Relaxed structures: amorphous Si0.7Lu0.3O1.13N0.48 on 4H-SiC

The learned potential PET-MAD made the insulator by melting and quenching. DFT then relaxed each cell, the stacks only partly.

A periodic stack with two interfaces, and hydrogen caps where the channel is cut (C120H24Lu12N22O53Si148), relaxed in r2SCAN:
379
Lattice="9.2284 5.328 0 -9.2284 5.328 0 0 0 45.7894" pbc="T T T"
Si -4.596 2.677 0.09
Si 1.566 2.652 0.051
Si -6.138 5.287 0.096
Si -3.072 5.337 0.109
Si 3.061 5.37 0.061
Si -1.592 7.99 0.058
C -0.002 1.758 0.534
C -3.057 1.773 0.597
C -1.534 4.431 0.631
C 1.528 4.442 0.608
C 4.602 4.431 0.582
C 7.711 4.452 0.554
C -0.002 7.12 0.553
C 1.541 9.76 0.627
C -4.604 4.436 0.709
C -6.147 7.075 0.67
C -3.112 7.124 0.679
C 3.072 7.139 0.681
Si -3.067 1.776 2.494
Si -0.007 1.769 2.471
Si -1.534 4.432 2.503
Si 1.531 4.439 2.503
Si 4.614 4.434 2.494
Si 7.699 4.448 2.483
Si -6.146 7.099 2.539
Si -3.086 7.111 2.541
Si 0.004 7.105 2.486
Si 3.073 7.114 2.537
Si 1.535 9.764 2.517
Si -4.613 4.437 2.561
C -1.538 0.888 3.142
C 1.538 0.888 3.142
C -6.152 3.552 3.142
C -3.076 3.552 3.142
C 0 3.552 3.142
C 3.076 3.552 3.142
C 6.152 3.552 3.142
C -4.614 6.216 3.142
C -1.538 6.216 3.142
C 1.538 6.216 3.142
C 4.614 6.216 3.142
C 0 8.88 3.142
Si -1.538 0.888 5.036
Si 1.538 0.888 5.036
Si -6.152 3.552 5.036
Si -3.076 3.552 5.036
Si 0 3.552 5.036
Si 3.076 3.552 5.036
Si 6.152 3.552 5.036
Si -4.614 6.216 5.036
Si -1.538 6.216 5.036
Si 1.538 6.216 5.036
Si 4.614 6.216 5.036
Si 0 8.88 5.036
C -3.076 1.776 5.666
C 0 1.776 5.666
C 3.076 1.776 5.666
C -7.69 4.44 5.666
C -4.614 4.44 5.666
C -1.538 4.44 5.666
C 1.538 4.44 5.666
C 4.614 4.44 5.666
C 7.69 4.44 5.666
C -3.076 7.104 5.666
C 0 7.104 5.666
C 3.076 7.104 5.666
Si -3.076 1.776 7.554
Si 0 1.776 7.554
Si 3.076 1.776 7.554
Si -7.69 4.44 7.554
Si -4.614 4.44 7.554
Si -1.538 4.44 7.554
Si 1.538 4.44 7.554
Si 4.614 4.44 7.554
Si 7.69 4.44 7.554
Si -3.076 7.104 7.554
Si 0 7.104 7.554
Si 3.076 7.104 7.554
C 0 0 8.178
C -4.614 2.664 8.178
C -1.538 2.664 8.178
C 1.538 2.664 8.178
C 4.614 2.664 8.178
C -6.152 5.328 8.178
C -3.076 5.328 8.178
C 0 5.328 8.178
C 3.076 5.328 8.178
C 6.152 5.328 8.178
C -1.538 7.992 8.178
C 1.538 7.992 8.178
Si 0 0 10.071
Si -4.614 2.664 10.071
Si -1.538 2.664 10.071
Si 1.538 2.664 10.071
Si 4.614 2.664 10.071
Si -6.152 5.328 10.071
Si -3.076 5.328 10.071
Si 0 5.328 10.071
Si 3.076 5.328 10.071
Si 6.152 5.328 10.071
Si -1.538 7.992 10.071
Si 1.538 7.992 10.071
C -3.076 1.776 10.702
C 0 1.776 10.702
C 3.076 1.776 10.702
C -7.69 4.44 10.702
C -4.614 4.44 10.702
C -1.538 4.44 10.702
C 1.538 4.44 10.702
C 4.614 4.44 10.702
C 7.69 4.44 10.702
C -3.076 7.104 10.702
C 0 7.104 10.702
C 3.076 7.104 10.702
H -3.076 1.776 11.772
H 0 1.776 11.772
H 3.076 1.776 11.772
H -7.69 4.44 11.772
H -4.614 4.44 11.772
H -1.538 4.44 11.772
H 1.538 4.44 11.772
H 4.614 4.44 11.772
H 7.69 4.44 11.772
H -3.076 7.104 11.772
H 0 7.104 11.772
H 3.076 7.104 11.772
H -3.076 1.776 15.632
H 0 1.776 15.632
H 3.076 1.776 15.632
H -7.69 4.44 15.632
H -4.614 4.44 15.632
H -1.538 4.44 15.632
H 1.538 4.44 15.632
H 4.614 4.44 15.632
H 7.69 4.44 15.632
H -3.076 7.104 15.632
H 0 7.104 15.632
H 3.076 7.104 15.632
C -3.076 1.776 16.702
C 0 1.776 16.702
C 3.076 1.776 16.702
C -7.69 4.44 16.702
C -4.614 4.44 16.702
C -1.538 4.44 16.702
C 1.538 4.44 16.702
C 4.614 4.44 16.702
C 7.69 4.44 16.702
C -3.076 7.104 16.702
C 0 7.104 16.702
C 3.076 7.104 16.702
Si 0 0 17.333
Si -4.614 2.664 17.333
Si -1.538 2.664 17.333
Si 1.538 2.664 17.333
Si 4.614 2.664 17.333
Si -6.152 5.328 17.333
Si -3.076 5.328 17.333
Si 0 5.328 17.333
Si 3.076 5.328 17.333
Si 6.152 5.328 17.333
Si -1.538 7.992 17.333
Si 1.538 7.992 17.333
C 0 0 19.227
C -4.614 2.664 19.227
C -1.538 2.664 19.227
C 1.538 2.664 19.227
C 4.614 2.664 19.227
C -6.152 5.328 19.227
C -3.076 5.328 19.227
C 0 5.328 19.227
C 3.076 5.328 19.227
C 6.152 5.328 19.227
C -1.538 7.992 19.227
C 1.538 7.992 19.227
Si -3.076 1.776 19.85
Si 0 1.776 19.85
Si 3.076 1.776 19.85
Si -7.69 4.44 19.85
Si -4.614 4.44 19.85
Si -1.538 4.44 19.85
Si 1.538 4.44 19.85
Si 4.614 4.44 19.85
Si 7.69 4.44 19.85
Si -3.076 7.104 19.85
Si 0 7.104 19.85
Si 3.076 7.104 19.85
C -3.076 1.776 21.738
C 0 1.776 21.738
C 3.076 1.776 21.738
C -7.69 4.44 21.738
C -4.614 4.44 21.738
C -1.538 4.44 21.738
C 1.538 4.44 21.738
C 4.614 4.44 21.738
C 7.69 4.44 21.738
C -3.076 7.104 21.738
C 0 7.104 21.738
C 3.076 7.104 21.738
Si -1.538 0.888 22.369
Si 1.538 0.888 22.369
Si -6.152 3.552 22.369
Si -3.076 3.552 22.369
Si 0 3.552 22.369
Si 3.076 3.552 22.369
Si 6.152 3.552 22.369
Si -4.614 6.216 22.369
Si -1.538 6.216 22.369
Si 1.538 6.216 22.369
Si 4.614 6.216 22.369
Si 0 8.88 22.369
C -1.538 0.888 24.262
C 1.538 0.888 24.262
C -6.152 3.552 24.262
C -3.076 3.552 24.262
C 0 3.552 24.262
C 3.076 3.552 24.262
C 6.152 3.552 24.262
C -4.614 6.216 24.262
C -1.538 6.216 24.262
C 1.538 6.216 24.262
C 4.614 6.216 24.262
C 0 8.88 24.262
Si 0.008 1.777 24.883
Si 3.075 1.78 24.894
Si -7.677 4.434 24.875
Si -4.601 4.439 24.871
Si -1.544 4.428 24.883
Si 1.535 4.44 24.907
Si 4.611 4.449 24.923
Si 7.678 4.447 24.86
Si -3.089 7.106 24.904
Si 0.002 7.092 24.882
Si 3.074 7.1 24.92
Si 6.152 7.101 24.909
C -4.578 4.449 26.736
C 7.67 4.452 26.712
C 0.033 1.763 26.771
C 3.075 1.78 26.777
C -7.653 4.424 26.774
C -1.551 4.401 26.769
C 1.514 4.438 26.803
C 4.601 4.466 26.824
C -0.019 7.069 26.772
C 6.152 7.101 26.786
C -3.106 7.112 26.857
C 3.062 7.113 26.851
Si 0.008 10.633 27.245
Si -1.552 8.018 27.317
Si -1.518 2.607 27.443
Si -4.589 2.689 27.443
Si 1.549 2.662 27.434
Si -6.093 5.338 27.363
Si -3.044 5.312 27.361
Si -0.049 5.27 27.405
Si 1.501 7.978 27.393
Si 4.563 2.71 27.472
Si 3.034 5.341 27.498
Si 6.154 5.348 27.475
O -1.452 8.159 28.939
O -0.002 10.399 28.887
O -1.306 2.483 29.025
O -5.79 5.334 28.982
O 1.727 2.759 29.084
N -4.576 2.882 29.122
O 4.322 2.872 29.103
O -0.279 5.135 29.059
O -2.994 5.213 29.148
O 6.233 5.43 29.107
O 1.154 8.028 29.091
N 2.911 5.265 29.236
Si -0.192 8.906 29.638
Si -4.617 4.442 29.718
Si 2.985 3.608 29.773
Si -1.532 5.223 30.187
Lu -1.237 0.853 30.357
Lu 4.483 6.435 30.483
Lu 1.237 6.552 30.828
O -0.94 6.444 31
O -4.605 4.769 31.25
N -0.341 9.367 31.18
O -2.913 1.687 31.26
O -1.876 4.101 31.309
O 2.983 3.703 31.383
O 2.972 7.602 31.415
Si -2.212 2.784 32.198
O -0.804 2.029 32.515
Lu -5.8 3.986 32.741
Si 0.102 8.921 32.749
O 0.745 7.381 32.917
O 4.488 5.77 32.963
O -7.81 4.606 33.07
O -3.352 2.899 33.382
Lu 3.561 3.828 33.463
Si 4.926 6.949 34
N -0.992 9.335 33.95
Lu 0.223 0.942 34.099
O -5.004 5.699 34.23
O 2.251 2.13 34.27
O 3.574 7.824 34.363
N -3.845 8.412 34.479
Lu 1.638 7.1 34.851
Si -2.107 8.501 34.891
Si -3.935 6.781 35.069
O 2.743 4.946 35.312
Si -6.299 6.326 35.25
O 5.672 6.378 35.285
N -2.234 6.636 35.316
O 0.225 5.226 35.763
O -7.494 5.429 35.782
O -0.769 1.357 35.857
O 0.442 8.21 36.151
O -5.109 6.837 36.266
O -2.13 9.284 36.345
Si -1.317 5.659 36.438
Lu 5.07 4.563 36.549
Si 1.661 4.931 36.586
Lu -2.447 2.049 36.932
Lu -0.186 10.197 36.969
N -1.996 4.284 37.146
N 1.917 6.481 37.339
O 1.899 3.727 37.612
O 4.668 6.547 37.669
O -0.833 6.588 37.703
Si 0.515 7.513 37.661
O 4.436 3.499 38.167
O 7.637 5.829 38.322
Si 3.266 6.62 38.474
N 0.503 8.8 38.722
Si -1.778 4.268 38.823
Si 3.044 3.714 38.892
O -2.101 2.706 39.221
O -0.244 4.445 39.422
N 3.07 5.272 39.576
Si -1.387 1.274 39.733
O -6.936 5.242 39.678
O -2.797 5.207 39.692
N 2.826 7.769 39.686
O 2.566 2.574 39.946
Si 1.704 9.052 39.868
O 0.208 1.433 40.03
Si 1.772 1.255 40.456
Si 2.647 6.401 40.807
Si 0.191 4.699 40.946
O 7.08 6.131 41.033
Si -2.863 5.442 41.285
N 0.988 6.129 41.255
O 1.195 9.115 41.594
O -1.417 4.646 41.754
O -4.115 4.524 41.936
N -2.642 6.962 41.909
O 0.549 3.509 42.014
N 3.754 6.761 42.016
N -7.097 6.239 42.113
Lu 6.04 6.786 42.672
Lu -0.159 7.247 42.709
Si -7.612 4.685 43.008
Si -0.601 3.926 43.182
Si -6.278 6.979 43.434
Si -4.505 4.459 43.535
Si -3.188 7.063 43.469
Si 3.152 7.146 43.498
N -1.553 2.759 43.92
N -4.745 7.72 43.95
N 1.714 8.107 43.929
N -0.144 5.336 44.01
O 0.332 10.429 44.013
N -4.705 2.835 44.121
N -6.084 5.242 44.051
O 6.139 5.347 44.116
O 1.821 2.52 44.224
N -3.297 5.446 44.203
O -1.882 7.86 44.199
O 3.029 5.695 44.263
Si -1.542 2.679 45.646
Si -9.176 5.3 45.669
Si -0.028 5.326 45.702
Si 6.146 5.329 45.715
Si 1.557 8.015 45.729
Si 4.563 2.65 45.751
